Relaxed point defects in MgZnTe2 (P3m1)

Each is one defect in a periodic cell, named by the atoms that it adds and removes. Nearby atoms may have rearranged, and its site needn't be the most stable one. Unless it was free, the lattice is the bulk crystal's, which may come from another functional.

One interstitial Mg atom (Mg13Te24Zn12, charge +2), relaxed in r2SCAN:
49
Lattice="8.8672 0 -7.3297 -4.4336 7.6792 -7.3297 4.4336 7.6792 7.3297" pbc="T T T"
Zn 6.671 6.221 -10.834
Te 6.668 3.745 -10.058
Te 0.028 7.695 -10.122
Te 4.468 7.695 -10.124
Te 6.655 11.512 -10.122
Mg 0.06 7.635 -7.353
Mg 2.237 3.814 -7.299
Mg 6.615 3.83 -7.257
Mg 4.465 7.662 -7.276
Mg 8.838 7.712 -7.276
Mg 2.217 11.536 -7.257
Mg 6.612 11.477 -7.272
Te 4.438 2.521 -6.266
Te 2.239 6.38 -6.304
Te 6.668 6.376 -6.262
Te 4.392 10.213 -6.269
Te 8.857 10.263 -6.265
Te 6.61 14.046 -6.297
Te 8.913 2.511 -6.228
Te -2.22 6.451 -6.223
Te -0.077 10.201 -6.225
Mg -2.218 8.955 -4.682
Zn 2.276 6.41 -3.674
Zn 11.081 6.459 -3.664
Zn 6.642 14.057 -3.664
Zn 0.045 2.545 -3.634
Zn 4.407 2.56 -3.633
Zn 6.655 6.453 -3.613
Zn 4.488 10.24 -3.621
Zn 8.845 10.221 -3.615
Zn 8.724 2.661 -3.51
Zn 0.158 10.338 -3.508
Te 2.216 3.864 -2.793
Te -0.004 7.695 -2.794
Te 4.433 7.701 -2.772
Te 8.873 7.675 -2.769
Te 6.675 11.533 -2.771
Te 6.572 3.886 -2.728
Te 2.304 11.577 -2.729
Mg 2.199 3.914 -0.023
Mg 8.82 7.649 0.035
Mg 13.223 7.622 -0.017
Mg 4.415 7.704 0.033
Mg 2.22 11.487 0.07
Te 2.191 6.426 1.034
Te 6.6 6.393 1.077
Te 4.441 10.256 1.064
Zn 6.671 6.447 3.714
Te 4.44 7.678 4.545

One interstitial Mg atom (Mg13Te24Zn12, charge +1, atomic moments summing to 0.4 μB), relaxed in r2SCAN:
49
Lattice="8.8672 0 -7.3297 -4.4336 7.6792 -7.3297 4.4336 7.6792 7.3297" pbc="T T T"
Zn 2.251 6.407 -10.989
Zn 6.678 6.133 -10.798
Te 0.057 7.728 -10.126
Te 4.502 7.717 -10.138
Te 6.663 11.461 -10.146
Te 6.657 3.623 -10.024
Mg 2.215 3.826 -7.305
Mg 0.017 7.658 -7.35
Mg 4.443 7.679 -7.305
Mg 8.832 7.696 -7.312
Mg 6.631 11.487 -7.312
Mg 6.627 3.802 -7.235
Mg 2.19 11.535 -7.247
Te 4.413 2.528 -6.269
Te 2.216 6.396 -6.308
Te 6.642 6.379 -6.286
Te 4.407 10.233 -6.282
Te 8.867 10.25 -6.29
Te 6.626 14.052 -6.305
Te 8.902 2.52 -6.202
Te -2.225 6.453 -6.199
Te -0.062 10.211 -6.216
Mg -2.204 8.962 -4.604
Zn 2.208 6.428 -3.665
Zn 11.08 6.384 -3.665
Zn 4.365 2.585 -3.632
Zn 6.599 6.459 -3.634
Zn 8.853 10.167 -3.638
Zn 4.53 10.267 -3.63
Zn 8.652 2.703 -3.474
Zn 0.274 10.408 -3.488
Te 2.166 3.869 -2.8
Te 8.856 7.623 -2.791
Te -0.041 7.733 -2.818
Te 4.397 7.724 -2.788
Te 6.721 11.536 -2.782
Te 6.469 3.947 -2.706
Te 2.448 11.664 -2.683
Mg 2.199 3.866 -0.022
Mg 13.253 7.648 -0.012
Mg 4.412 7.679 0.02
Mg 8.839 7.657 0.016
Mg 2.248 11.52 0.101
Te 2.182 6.4 1.017
Te 6.622 6.405 1.066
Te 4.446 10.224 1.076
Zn 6.72 6.474 3.7
Zn 4.458 10.173 3.714
Te 4.447 7.625 4.538

One interstitial Zn atom (Mg12Te24Zn13, charge +2), relaxed in r2SCAN:
49
Lattice="8.8672 0 -7.3297 -4.4336 7.6792 -7.3297 4.4336 7.6792 7.3297" pbc="T T T"
Te 0.034 7.708 -10.152
Te 6.666 3.912 -10.127
Te 4.482 7.697 -10.14
Te 6.68 11.585 -10.1
Zn 6.641 6.477 -8.905
Mg 0.049 7.734 -7.369
Mg 2.171 3.846 -7.297
Mg 4.296 7.748 -7.256
Mg 6.644 11.552 -7.302
Mg 6.639 3.785 -7.233
Te -2.239 6.422 -6.574
Te 4.392 2.58 -6.295
Te 8.875 2.57 -6.263
Te 6.616 6.441 -6.321
Te -0.014 10.237 -6.272
Te 4.421 10.286 -6.307
Te 8.852 10.29 -6.253
Te 6.645 14.092 -6.268
Te 2.165 6.391 -6.248
Zn -2.162 6.373 -4.075
Zn 4.449 2.572 -3.658
Zn -0.009 10.346 -3.651
Zn 4.429 10.281 -3.674
Zn 0.091 2.577 -3.647
Zn 8.944 2.676 -3.63
Zn 2.26 6.339 -3.61
Zn 8.789 10.292 -3.615
Zn 6.624 14.046 -3.644
Zn 6.666 6.444 -3.184
Te 2.254 3.835 -2.764
Te 6.669 3.839 -2.78
Te -0.031 7.689 -2.792
Te 4.401 7.726 -2.779
Te 8.917 7.738 -2.776
Te 2.221 11.53 -2.819
Te 6.616 11.539 -2.766
Mg 2.22 3.832 0.032
Mg 6.616 3.867 0.046
Mg 4.419 7.705 0.049
Mg 13.205 7.737 -0.029
Mg 2.203 11.463 -0.038
Mg 8.864 7.69 0.054
Mg 0.074 7.754 0.102
Te 2.217 6.387 1.036
Te 6.634 6.425 1.039
Te 4.398 10.259 1.061
Zn 2.253 6.439 3.67
Zn 6.666 6.427 3.687
Te 4.437 7.727 4.516

One interstitial Zn atom (Mg12Te24Zn13, charge +1, atomic moments summing to 0.6 μB), relaxed in r2SCAN:
49
Lattice="8.8672 0 -7.3297 -4.4336 7.6792 -7.3297 4.4336 7.6792 7.3297" pbc="T T T"
Te 6.661 3.865 -10.165
Te 4.441 7.719 -10.176
Te 0.013 7.706 -10.149
Te 6.658 11.57 -10.117
Zn 6.652 6.477 -8.812
Mg 0.044 7.724 -7.36
Mg 6.636 3.859 -7.268
Mg 4.394 7.705 -7.273
Mg 8.872 7.705 -7.261
Mg 2.198 11.531 -7.271
Mg 6.628 11.541 -7.319
Te -2.236 6.416 -6.519
Te 4.418 2.596 -6.289
Te 8.855 2.589 -6.294
Te 2.201 6.397 -6.293
Te -0.022 10.247 -6.289
Te 4.426 10.252 -6.29
Te 8.839 10.26 -6.29
Te 6.64 14.089 -6.292
Te 6.631 6.428 -6.086
Zn -2.171 6.407 -3.986
Zn 0.001 10.337 -3.657
Zn 6.626 14.079 -3.656
Zn 0.069 2.574 -3.647
Zn 4.45 2.584 -3.643
Zn 8.887 2.661 -3.647
Zn 2.279 6.387 -3.645
Zn 11.091 6.441 -3.639
Zn 4.435 10.259 -3.645
Zn 8.826 10.258 -3.641
Zn 6.663 6.437 -3.356
Te 2.245 3.859 -2.782
Te 0.028 7.719 -2.839
Te 2.229 11.543 -2.811
Te 6.64 11.543 -2.793
Te 6.653 3.831 -2.738
Te 4.402 7.728 -2.737
Te 8.913 7.738 -2.74
Mg 2.211 3.851 0.016
Mg 13.222 7.736 -0.024
Mg 2.199 11.468 -0.024
Mg 6.63 11.524 0.007
Mg 4.407 7.701 0.062
Mg 8.859 7.707 0.06
Te 2.192 6.4 1.045
Te 6.635 6.419 1.043
Te 4.419 10.267 1.048
Zn 6.657 6.425 3.688
Te 4.437 7.713 4.516

Te in place of one Mg atom (Mg11Te25Zn12, charge +2), loosely relaxed in r2SCAN:
48
Lattice="8.8672 0 -7.3297 -4.4336 7.6792 -7.3297 4.4336 7.6792 7.3297" pbc="T T T"
Zn 2.236 6.386 -10.795
Zn 6.681 6.428 -10.793
Zn 4.427 10.251 -10.795
Te 6.657 3.838 -10.146
Te 0.006 7.697 -10.143
Te 4.445 7.685 -10.079
Te 6.673 11.529 -10.141
Mg 6.565 3.874 -7.367
Mg 0.065 7.732 -7.366
Mg 6.653 11.415 -7.363
Mg 2.227 3.836 -7.324
Mg 4.42 7.667 -7.252
Mg 8.852 7.685 -7.322
Mg 2.209 11.507 -7.322
Te 4.434 2.549 -6.3
Te 2.182 6.381 -6.284
Te 6.66 6.389 -6.291
Te -0.005 10.236 -6.297
Te 4.423 10.247 -6.292
Te 8.869 10.238 -6.298
Te 8.863 2.681 -6.201
Te -2.099 6.339 -6.189
Te 6.509 13.994 -6.189
Zn 4.455 2.573 -3.659
Zn 0.033 2.677 -3.699
Zn 11.005 6.374 -3.693
Zn 0.015 10.24 -3.655
Zn 8.869 10.247 -3.656
Zn 2.308 14.023 -3.673
Zn 2.242 6.418 -3.638
Zn 6.647 6.415 -3.648
Zn 4.447 10.23 -3.647
Te 2.247 3.85 -2.83
Te 6.639 3.857 -2.794
Te 0.035 7.702 -2.789
Te 4.442 7.685 -2.798
Te 8.868 7.692 -2.822
Te 2.225 11.509 -2.815
Te 6.66 11.5 -2.793
Mg 2.293 3.847 -0.06
Mg 4.417 7.668 0.003
Mg 8.79 7.724 -0.05
Te 13.276 7.665 -0.006
Mg 2.2 11.444 -0.043
Te 2.186 6.37 1.005
Te 6.649 6.39 1.022
Te 4.433 10.244 1.002
Te 4.444 7.697 4.264

Te in place of one Mg atom (Mg11Te25Zn12, charge +1, atomic moments summing to 0.6 μB), loosely relaxed in r2SCAN:
48
Lattice="8.8672 0 -7.3297 -4.4336 7.6792 -7.3297 4.4336 7.6792 7.3297" pbc="T T T"
Zn 4.461 10.246 -10.775
Zn 2.261 6.386 -10.747
Te 6.692 3.838 -10.133
Te 0.023 7.688 -10.091
Te 4.477 7.682 -10.069
Te 6.704 11.54 -10.109
Mg 2.259 3.815 -7.295
Mg 6.628 3.885 -7.329
Mg -0.045 7.66 -7.289
Mg 4.398 7.677 -7.259
Mg 8.842 7.664 -7.338
Mg 6.69 11.414 -7.324
Mg 2.228 11.499 -7.311
Te 4.479 2.522 -6.293
Te -2.302 6.431 -6.27
Te 2.177 6.376 -6.289
Te 6.631 6.417 -6.279
Te 0.028 10.212 -6.285
Te 4.44 10.24 -6.273
Te 8.906 10.204 -6.287
Te 8.914 2.783 -6.146
Te 6.446 13.915 -6.097
Zn 0.026 2.628 -3.742
Zn 2.364 14.009 -3.71
Zn 4.473 2.554 -3.647
Zn -2.176 6.406 -3.623
Zn 2.251 6.408 -3.643
Zn 6.682 6.41 -3.634
Zn 0.034 10.238 -3.642
Zn 4.467 10.221 -3.621
Zn 8.912 10.239 -3.64
Te 2.245 3.827 -2.845
Te 6.657 3.848 -2.778
Te 0.031 7.682 -2.807
Te 4.461 7.668 -2.794
Te 8.914 7.673 -2.805
Te 2.25 11.507 -2.807
Te 6.694 11.477 -2.764
Te 12.737 7.978 -0.215
Mg 2.326 3.814 -0.071
Mg 4.396 7.68 0.007
Mg 8.831 7.668 -0.014
Mg 2.188 11.558 -0.01
Te 2.182 6.347 0.974
Te 6.626 6.389 0.989
Te 4.418 10.265 0.961
Zn 2.198 6.378 3.607
Te 4.515 7.66 4.202

Te in place of one Zn atom (Mg12Te25Zn11, charge +2), relaxed in r2SCAN:
48
Lattice="8.8672 0 -7.3297 -4.4336 7.6792 -7.3297 4.4336 7.6792 7.3297" pbc="T T T"
Te 4.478 10.278 -10.934
Te 6.655 3.803 -10.116
Te 4.42 7.414 -10.074
Te -0.017 7.668 -10.12
Te 6.924 11.684 -10.075
Mg 6.519 3.894 -7.336
Mg 0 7.644 -7.321
Mg 8.866 7.694 -7.322
Mg 8.864 15.22 -7.33
Mg 4.413 7.648 -7.221
Mg 2.194 11.521 -7.226
Mg 6.668 11.518 -7.228
Te 8.857 2.557 -6.523
Te 4.397 2.532 -6.308
Te -2.209 6.38 -6.285
Te 2.195 6.363 -6.29
Te 6.668 6.406 -6.287
Te -0.007 10.19 -6.286
Te 4.431 10.231 -6.332
Te 8.884 10.237 -6.292
Te 6.601 14.094 -6.307
Zn 4.31 2.482 -3.697
Zn 0.008 2.571 -3.653
Zn -2.102 6.319 -3.67
Zn 2.224 6.399 -3.654
Zn 6.634 6.558 -3.665
Zn 0.171 10.174 -3.667
Zn 4.446 10.245 -3.665
Zn 8.864 10.251 -3.656
Zn 6.523 14.008 -3.692
Zn 2.221 14.081 -3.655
Te 2.218 3.849 -2.781
Te 6.415 3.967 -2.752
Te 0.018 7.668 -2.787
Te 4.399 7.711 -2.798
Te 8.869 7.703 -2.796
Te 2.272 11.541 -2.793
Te 6.655 11.512 -2.798
Mg 2.326 3.904 0.004
Mg 4.415 7.694 0.01
Mg 8.818 7.666 -0.006
Mg 2.231 11.503 0.017
Mg 6.618 11.499 0.008
Te 2.203 6.418 1.041
Te 6.615 6.405 1.035
Te 4.426 10.229 1.051
Zn 2.248 6.585 3.653
Te 4.479 7.719 4.55

Te in place of one Zn atom (Mg12Te25Zn11, charge +1, atomic moments summing to 0.6 μB), relaxed in r2SCAN:
48
Lattice="8.8672 0 -7.3297 -4.4336 7.6792 -7.3297 4.4336 7.6792 7.3297" pbc="T T T"
Zn 6.662 6.347 -10.972
Te 6.641 3.806 -10.135
Te 4.431 7.496 -10.088
Te 0.005 7.651 -10.122
Te 7.04 11.715 -10.001
Mg 6.545 3.881 -7.358
Mg -0.008 7.641 -7.322
Mg 4.42 7.61 -7.3
Mg 8.857 7.661 -7.316
Mg 8.854 15.174 -7.324
Mg 2.188 11.497 -7.215
Mg 6.668 11.496 -7.212
Te 8.855 2.509 -6.63
Te 4.406 2.524 -6.315
Te -2.203 6.353 -6.285
Te 2.196 6.359 -6.293
Te 6.656 6.384 -6.26
Te -0.022 10.184 -6.266
Te 4.426 10.192 -6.341
Te 8.892 10.206 -6.286
Te 6.594 14.064 -6.273
Te 8.893 3.12 -3.786
Zn 4.288 2.464 -3.698
Zn 2.219 6.406 -3.652
Zn 4.467 10.253 -3.686
Zn -0.002 2.59 -3.637
Zn 6.584 6.519 -3.625
Zn 0.182 10.162 -3.639
Zn 8.867 10.222 -3.646
Zn 6.637 14.023 -3.633
Zn 2.231 14.081 -3.649
Te 2.206 3.857 -2.8
Te 0 7.645 -2.785
Te 4.38 7.739 -2.787
Te 8.87 7.664 -2.796
Te 2.3 11.531 -2.799
Te 6.659 11.484 -2.798
Te 6.304 3.984 -2.697
Mg 2.304 3.883 -0.017
Mg 8.83 7.65 -0.002
Mg 4.408 7.678 0.018
Mg 2.234 11.484 0.011
Mg 6.62 11.489 0.006
Te 6.618 6.392 1.039
Te 2.202 6.393 1.055
Te 4.431 10.215 1.055
Zn 2.292 6.54 3.683
Te 4.498 7.738 4.549

Mg in place of one Te atom (Mg13Te23Zn12, charge +2), loosely relaxed in r2SCAN:
48
Lattice="8.8672 0 -7.3297 -4.4336 7.6792 -7.3297 4.4336 7.6792 7.3297" pbc="T T T"
Te 4.452 7.747 -10.284
Te 6.603 11.502 -10.255
Te 6.71 3.824 -10.156
Te -0.04 7.655 -10.159
Zn 4.425 10.25 -9.19
Mg 4.472 7.554 -7.377
Mg 6.907 3.674 -7.336
Mg -0.022 7.632 -7.347
Mg 6.732 11.636 -7.349
Te 4.398 10.251 -6.5
Te 6.724 6.295 -6.404
Te 2.219 6.363 -6.385
Te -0.168 10.217 -6.384
Te 8.884 10.256 -6.376
Te 6.683 14.215 -6.378
Te 4.545 2.573 -6.346
Te -2.3 6.454 -6.334
Mg 8.901 2.585 -4.768
Zn 6.717 6.479 -3.766
Zn 4.367 2.483 -3.704
Zn -2.094 6.373 -3.692
Zn 2.235 6.366 -3.737
Zn 11.06 6.504 -3.7
Zn 0.033 10.164 -3.747
Zn 8.917 10.274 -3.725
Zn 6.571 14.116 -3.732
Zn 4.446 10.247 -3.487
Te 6.692 3.815 -2.952
Te 4.457 7.649 -2.912
Te 8.866 7.733 -2.851
Te 2.188 11.527 -2.909
Te 6.685 11.557 -2.905
Te 2.194 3.814 -2.838
Te 0.059 7.668 -2.844
Mg 6.47 3.868 -0.058
Mg 4.372 7.629 -0.08
Mg 6.716 11.477 -0.074
Mg 2.222 11.564 -0.074
Mg 0.012 0.257 -0.016
Mg 1.924 3.698 -0.022
Mg 0.039 7.689 -0.028
Mg 8.824 7.702 -0.041
Te 4.442 10.216 0.893
Te 2.181 6.281 0.987
Te 6.618 6.405 0.956
Zn 4.451 10.241 3.531
Zn 6.618 6.422 3.608
Te 4.423 7.72 4.5

Mg in place of one Te atom (Mg13Te23Zn12, charge +4), relaxed in r2SCAN:
48
Lattice="8.8672 0 -7.3297 -4.4336 7.6792 -7.3297 4.4336 7.6792 7.3297" pbc="T T T"
Te 6.658 3.833 -10.247
Te 0.013 7.655 -10.191
Te 6.666 11.546 -10.197
Te 4.472 7.526 -10.067
Zn 4.467 10.086 -10.052
Mg 6.107 4.022 -7.613
Mg 0.065 7.579 -7.419
Mg 2.215 11.406 -7.305
Mg 6.611 11.564 -7.299
Mg 4.451 7.571 -7.247
Te 4.386 2.432 -6.352
Te 2.24 6.282 -6.353
Te 4.458 10.153 -6.355
Te 8.847 10.259 -6.413
Te -2.155 6.406 -6.312
Te -0.005 10.103 -6.32
Te 6.614 14.122 -6.284
Te 6.785 6.266 -6.201
Mg 8.872 5.243 -4.409
Zn 8.838 10.355 -3.809
Zn 2.297 14.025 -3.755
Zn 4.401 2.468 -3.736
Zn 0.028 2.606 -3.689
Zn -2.14 6.404 -3.693
Zn 2.202 6.392 -3.747
Zn 0.126 10.192 -3.693
Zn 4.427 10.287 -3.689
Zn 6.624 14.039 -3.631
Zn 6.481 6.568 -3.468
Te 2.257 3.845 -2.907
Te 6.668 3.831 -2.87
Te 0.026 7.669 -2.858
Te 4.31 7.733 -2.769
Te 8.872 7.742 -2.84
Te 2.229 11.535 -2.832
Te 6.646 11.492 -2.842
Mg 2.705 4.01 -0.256
Mg 0.019 14.837 -0.178
Mg -0.029 7.74 -0.108
Mg 8.791 7.563 -0.024
Mg 4.38 7.652 0.038
Mg 6.582 11.399 -0.032
Mg 2.239 11.522 -0.023
Te 6.569 6.295 0.951
Te 4.373 10.173 1.033
Te 2.054 6.288 1.097
Zn 2.384 6.584 3.805
Te 4.572 7.738 4.489

Mg in place of one Te atom (Mg13Te23Zn12, charge -2), relaxed in r2SCAN:
48
Lattice="8.8672 0 -7.3297 -4.4336 7.6792 -7.3297 4.4336 7.6792 7.3297" pbc="T T T"
Mg 4.396 7.721 -11.408
Zn 6.463 6.546 -10.234
Zn 2.398 6.527 -10.123
Te -0.145 7.709 -10.053
Te 6.699 3.748 -10.037
Zn 4.493 10.026 -10.024
Te 6.766 11.645 -10.039
Mg 4.429 7.676 -8.454
Mg 6.716 3.75 -7.213
Mg -0.106 7.636 -7.234
Mg 6.681 11.611 -7.219
Te 6.521 6.443 -6.532
Te 2.314 6.459 -6.522
Te 4.444 10.104 -6.525
Te 4.391 2.543 -6.288
Te 0.013 10.249 -6.29
Te 8.889 10.21 -6.283
Te -2.337 6.409 -6.157
Te 8.896 2.409 -6.125
Te 6.722 14.16 -6.141
Zn 2.275 6.413 -3.828
Zn 6.616 6.443 -3.831
Zn 4.434 10.2 -3.836
Zn 0.001 2.587 -3.686
Zn 4.41 2.561 -3.605
Zn 8.911 10.227 -3.6
Zn 0.034 10.284 -3.606
Te 6.593 3.941 -2.86
Te 4.437 7.68 -2.897
Te 2.19 3.876 -2.83
Te 8.859 7.64 -2.839
Te 0.145 7.705 -2.844
Te 6.608 11.402 -2.846
Te 2.283 11.554 -2.847
Mg 6.656 3.839 -0.065
Mg 4.416 7.664 -0.078
Mg 2.159 3.733 0.02
Mg -0.01 7.661 -0.05
Mg 8.95 7.661 0.006
Mg 6.623 11.509 -0.05
Mg 2.177 11.595 -0.007
Te 2.201 6.343 0.968
Te 6.664 6.409 0.965
Te 4.391 10.238 0.976
Zn 2.213 6.421 3.629
Zn 6.634 6.421 3.634
Te 4.418 7.703 4.416
Mg 4.425 7.654 7.176

Mg in place of one Te atom (Mg13Te23Zn12, charge -4), loosely relaxed in r2SCAN:
48
Lattice="8.8672 0 -7.3297 -4.4336 7.6792 -7.3297 4.4336 7.6792 7.3297" pbc="T T T"
Mg 4.46 7.645 -12.108
Te 6.628 3.943 -10.208
Te 0.054 7.699 -10.202
Te 6.606 11.483 -10.205
Zn 4.469 9.161 -9.855
Zn 3.181 6.938 -9.834
Zn 5.743 6.981 -9.824
Mg 4.432 7.664 -7.481
Mg 6.628 3.822 -7.422
Mg 2.245 3.921 -7.382
Mg -0.024 7.687 -7.416
Mg 8.744 7.654 -7.378
Mg 2.248 11.436 -7.365
Mg 6.64 11.509 -7.42
Te 8.801 2.407 -6.506
Te -2.35 6.492 -6.534
Te 6.776 14.095 -6.483
Te 4.406 2.566 -6.306
Te -0.004 10.234 -6.292
Te 8.844 10.208 -6.312
Te 6.609 6.333 -6.199
Te 2.173 6.441 -6.214
Te 4.465 10.218 -6.222
Zn -0.077 2.692 -3.725
Zn 4.464 2.577 -3.587
Zn 2.175 6.478 -3.557
Zn -0.013 10.233 -3.567
Zn 4.547 10.267 -3.571
Zn 8.888 10.267 -3.595
Zn 6.674 6.298 -3.544
Te 2.248 11.552 -2.851
Te 6.707 3.763 -2.793
Te 2.209 3.859 -2.842
Te -0.044 7.683 -2.804
Te 4.46 7.673 -2.765
Te 8.917 7.67 -2.838
Te 6.708 11.563 -2.812
Mg 2.126 11.579 -0.058
Mg 2.163 3.727 -0.039
Mg 4.419 7.675 0.026
Mg 8.964 7.692 -0.035
Te 2.145 6.34 0.909
Te 6.711 6.376 0.92
Te 4.4 10.313 0.907
Zn 2.203 6.296 3.596
Zn 6.772 6.452 3.618
Te 4.43 7.711 4.096
Mg 4.387 7.671 6.778

Mg in place of one Te atom (Mg13Te23Zn12, charge +1, atomic moments summing to 0.5 μB), relaxed in r2SCAN:
48
Lattice="8.8672 0 -7.3297 -4.4336 7.6792 -7.3297 4.4336 7.6792 7.3297" pbc="T T T"
Te 4.447 7.698 -10.264
Te 6.643 11.529 -10.261
Te 6.715 3.815 -10.172
Te -0.015 7.666 -10.189
Zn 4.431 10.256 -9.119
Mg -0.016 7.649 -7.369
Mg 4.482 7.591 -7.368
Mg 6.708 11.627 -7.365
Mg 6.985 3.63 -7.345
Te 4.569 2.57 -6.381
Te 6.72 6.264 -6.407
Te 2.22 6.379 -6.373
Te -2.312 6.499 -6.359
Te -0.176 10.232 -6.396
Te 4.413 10.257 -6.364
Te 8.871 10.252 -6.366
Te 6.71 14.222 -6.397
Mg 8.895 2.571 -4.654
Zn 6.675 6.454 -3.754
Zn 4.372 2.517 -3.732
Zn -2.14 6.375 -3.708
Zn 2.226 6.375 -3.714
Zn 0.032 10.201 -3.744
Zn 8.91 10.257 -3.705
Zn 6.605 14.085 -3.745
Zn 4.445 10.267 -3.586
Te 6.647 3.829 -2.95
Te 0.032 7.678 -2.856
Te 4.438 7.66 -2.887
Te 8.868 7.698 -2.869
Te 2.186 11.54 -2.868
Te 6.699 11.548 -2.877
Te 2.181 3.81 -2.849
Mg 6.508 3.836 -0.062
Mg 4.373 7.609 -0.074
Mg 8.837 7.688 -0.058
Mg 6.73 11.492 -0.064
Mg 2.201 11.589 -0.052
Mg 0.005 0.369 -0.028
Mg 1.854 3.639 -0.027
Mg 0.022 7.683 -0.041
Te 2.164 6.252 0.948
Te 4.439 10.218 0.873
Te 6.631 6.389 0.956
Zn 4.45 10.234 3.51
Zn 6.628 6.417 3.616
Zn 2.221 6.475 3.596
Te 4.433 7.727 4.482

Mg in place of one Te atom (Mg13Te23Zn12, charge +3, atomic moments summing to 0.2 μB), relaxed in r2SCAN:
48
Lattice="8.8672 0 -7.3297 -4.4336 7.6792 -7.3297 4.4336 7.6792 7.3297" pbc="T T T"
Zn 4.45 10.101 -10.254
Te 6.691 3.807 -10.154
Te -0.005 7.655 -10.152
Te 6.658 11.535 -10.192
Te 4.456 7.543 -10.099
Mg 6.679 3.816 -7.394
Mg 0.033 7.642 -7.357
Mg 4.402 7.603 -7.283
Mg 2.162 11.472 -7.315
Mg 6.598 11.571 -7.293
Te -0.111 10.209 -6.357
Te 4.409 10.192 -6.358
Te 8.854 10.314 -6.353
Te 4.509 2.543 -6.341
Te 2.21 6.323 -6.313
Te -2.178 6.405 -6.28
Te 6.743 6.353 -6.263
Te 6.608 14.142 -6.288
Mg 8.875 4.893 -4.859
Zn 4.398 2.477 -3.715
Zn 0.022 2.603 -3.74
Zn 2.213 6.361 -3.687
Zn 0.076 10.189 -3.731
Zn 4.427 10.273 -3.691
Zn 8.87 10.302 -3.719
Zn 2.261 14.026 -3.698
Zn -2.133 6.369 -3.642
Zn 6.579 6.537 -3.551
Zn 6.604 14.04 -3.635
Te 6.66 3.844 -2.869
Te 2.224 3.811 -2.833
Te 0.031 7.676 -2.835
Te 4.372 7.7 -2.812
Te 8.873 7.709 -2.831
Te 2.206 11.505 -2.839
Te 6.65 11.494 -2.84
Mg 2.164 3.827 -0.074
Mg -0.008 7.795 -0.067
Mg 0.014 14.935 -0.149
Mg 4.44 7.648 -0.015
Mg 8.806 7.664 -0.009
Mg 2.253 11.526 -0.027
Mg 6.674 11.459 -0.034
Te 6.619 6.349 0.994
Te 4.437 10.19 0.976
Te 2.122 6.362 1.059
Zn 2.294 6.531 3.763
Te 4.503 7.718 4.483

Mg in place of one Te atom (Mg13Te23Zn12, charge -1, atomic moments summing to 0.5 μB), relaxed in r2SCAN:
48
Lattice="8.8672 0 -7.3297 -4.4336 7.6792 -7.3297 4.4336 7.6792 7.3297" pbc="T T T"
Mg 4.511 7.856 -11.373
Zn 2.248 6.407 -10.733
Zn 6.415 6.367 -10.299
Te -0.049 7.694 -10.066
Te 6.715 3.685 -10.01
Te 6.694 11.578 -10.045
Zn 4.314 10.079 -9.862
Mg 4.504 7.726 -8.292
Mg 2.215 3.861 -7.355
Mg 6.723 3.747 -7.18
Mg -0.059 7.634 -7.23
Mg 6.688 11.566 -7.241
Te 6.549 6.445 -6.515
Te 2.37 6.49 -6.548
Te 4.438 10.147 -6.472
Te 4.402 2.542 -6.281
Te 0.005 10.24 -6.281
Te 8.901 10.206 -6.288
Te 6.7 14.143 -6.228
Te 8.905 2.403 -6.093
Te -2.301 6.418 -6.14
Zn 2.274 6.462 -3.836
Zn 6.597 6.486 -3.823
Zn 4.425 10.252 -3.79
Zn 0.039 2.561 -3.692
Zn 2.236 14.079 -3.672
Zn 4.4 2.567 -3.61
Zn -0.006 10.243 -3.601
Zn 8.924 10.208 -3.623
Te 0.062 7.654 -2.858
Te 4.428 7.737 -2.874
Te 2.196 3.895 -2.835
Te 6.536 3.99 -2.821
Te 8.855 7.639 -2.845
Te 2.251 11.538 -2.828
Te 6.654 11.455 -2.839
Mg 0.014 7.656 -0.054
Mg 2.166 3.74 0.023
Mg 6.635 3.863 -0.02
Mg 4.418 7.679 -0.048
Mg 8.902 7.677 -0.015
Mg 2.187 11.598 0.009
Te 2.212 6.341 0.983
Te 6.661 6.423 0.998
Te 4.412 10.26 0.979
Zn 2.206 6.371 3.641
Te 4.442 7.664 4.424
Mg 4.473 7.673 7.184

Mg in place of one Te atom (Mg13Te23Zn12, charge -3, atomic moments summing to 0.4 μB), loosely relaxed in r2SCAN:
48
Lattice="8.8672 0 -7.3297 -4.4336 7.6792 -7.3297 4.4336 7.6792 7.3297" pbc="T T T"
Mg 4.419 7.67 -12.13
Te 6.64 3.899 -10.175
Te 0.028 7.709 -10.152
Te 6.595 11.429 -10.185
Zn 3.007 6.946 -10.049
Zn 5.746 6.91 -9.81
Zn 4.366 9.222 -9.737
Mg 4.5 7.725 -7.454
Mg 6.645 3.762 -7.39
Mg 2.242 3.875 -7.37
Mg 8.792 7.647 -7.414
Mg -0.07 7.708 -7.365
Mg 2.257 11.458 -7.37
Mg 6.676 11.52 -7.4
Te 6.779 14.111 -6.477
Te 8.848 2.391 -6.447
Te -2.355 6.48 -6.432
Te 4.408 2.548 -6.285
Te 6.638 6.318 -6.252
Te 2.215 6.458 -6.333
Te 8.853 10.186 -6.303
Te 0.013 10.257 -6.29
Te 4.484 10.262 -6.209
Zn -0.073 2.656 -3.726
Zn 4.444 2.586 -3.574
Zn 6.671 6.321 -3.582
Zn 2.198 6.498 -3.64
Zn 0.003 10.24 -3.575
Zn 4.548 10.31 -3.556
Zn 8.897 10.252 -3.589
Te 2.189 3.88 -2.864
Te -0.045 7.676 -2.856
Te 6.689 3.785 -2.803
Te 4.464 7.701 -2.798
Te 8.912 7.655 -2.844
Te 2.25 11.564 -2.825
Te 6.736 11.611 -2.802
Mg 2.186 3.735 -0.053
Mg 4.42 7.67 0.004
Mg 8.957 7.688 -0.042
Mg 2.123 11.582 -0.028
Te 2.16 6.33 0.915
Te 6.711 6.385 0.922
Te 4.394 10.299 0.918
Zn 2.183 6.255 3.599
Zn 6.76 6.434 3.604
Te 4.425 7.676 4.12
Mg 4.425 7.662 6.799
